Relaxed structures from a DFT study of a free-standing (010) film of 6 cation layers cut from monoclinic (P21/c) HfO2; with 1 × (O replaced by NH) on each face per 26 Å² cell

They can include metastable forms, forms that only their symmetry keeps from distorting, and reference structures, such as a clean host or a free molecule. Many lattices were held, and may come from another functional. Learned potentials proposed many of the starting structures, and made any amorphous part.

A film (2 H, 12 Hf, 2 N and 22 O atoms), relaxed in r2SCAN+rVV10:
38
Lattice="5.0868 0 0 0.8486 5.1799 0 0 0 31" pbc="T T F"
H 2.532 0.04 7
N 2.536 0.035 8.017
O 5.507 2.597 8.144
Hf 1.482 1.33 9.214
Hf 4.453 3.89 9.204
O 5.085 0.033 9.996
O 2.962 2.606 10.033
O 2.578 0.003 10.679
O 5.498 2.706 10.797
Hf 4.015 1.264 11.558
Hf 1.887 3.958 11.594
O 0.613 0.619 12.487
O 3.195 2.75 12.723
O 3.141 0.236 13.184
O 0.879 3.385 13.291
Hf 1.704 1.582 13.999
Hf 4.324 3.804 14.428
O 5.042 1.834 15.039
O 2.714 2.788 15.434
O 2.29 0.199 15.566
O 5.466 4.424 15.961
Hf 3.9 1.214 16.572
Hf 2.128 4.172 17.001
O 0.455 0.795 17.709
O 3.566 2.826 17.816
O 2.771 0.16 18.277
O 1.038 3.209 18.513
Hf 1.464 1.368 19.406
Hf 4.44 3.854 19.442
O 5.075 0.116 20.203
O 3.004 2.593 20.321
O 2.539 0.016 20.967
O 5.511 2.623 21.004
Hf 4.031 1.3 21.796
Hf 1.908 3.919 21.786
O 5.086 0.008 22.856
N 2.963 2.625 22.983
H 2.959 2.63 24
